Relaxed crystal structures

CaZr2N3 (Immm), relaxed in r2SCAN:
{"group": "Immm", "cell": {"a": 3.276, "b": 4.661, "c": 9.947}, "sites": [["Ca", "2a", 0, 0, 0], ["Zr", "4i", 0, 0, 0.3342], ["N", "2d", 0.5, 0, 0.5], ["N", "4j", 0.5, 0, 0.1815]]}

MgZr2N3 (C2/m), relaxed in PBEsol:
{"group": "C2/m", "cell": {"a": 5.52, "b": 9.555, "c": 5.511, "beta": 109.46}, "sites": [["Mg", "4g", 0, 0.1663, 0], ["Zr", "2b", 0, 0.5, 0], ["Zr", "2c", 0, 0, 0.5], ["Zr", "4h", 0, 0.6697, 0.5], ["N", "4i", 0.2535, 0, 0.2538], ["N", "8j", 0.2491, 0.3341, 0.2512]]}

Y2NbN3 (Immm), relaxed in r2SCAN:
{"group": "Immm", "cell": {"a": 3.304, "b": 4.707, "c": 10.012}, "sites": [["Nb", "2a", 0, 0, 0], ["Y", "4i", 0, 0, 0.3331], ["N", "2d", 0.5, 0, 0.5], ["N", "4j", 0.5, 0, 0.1534]]}
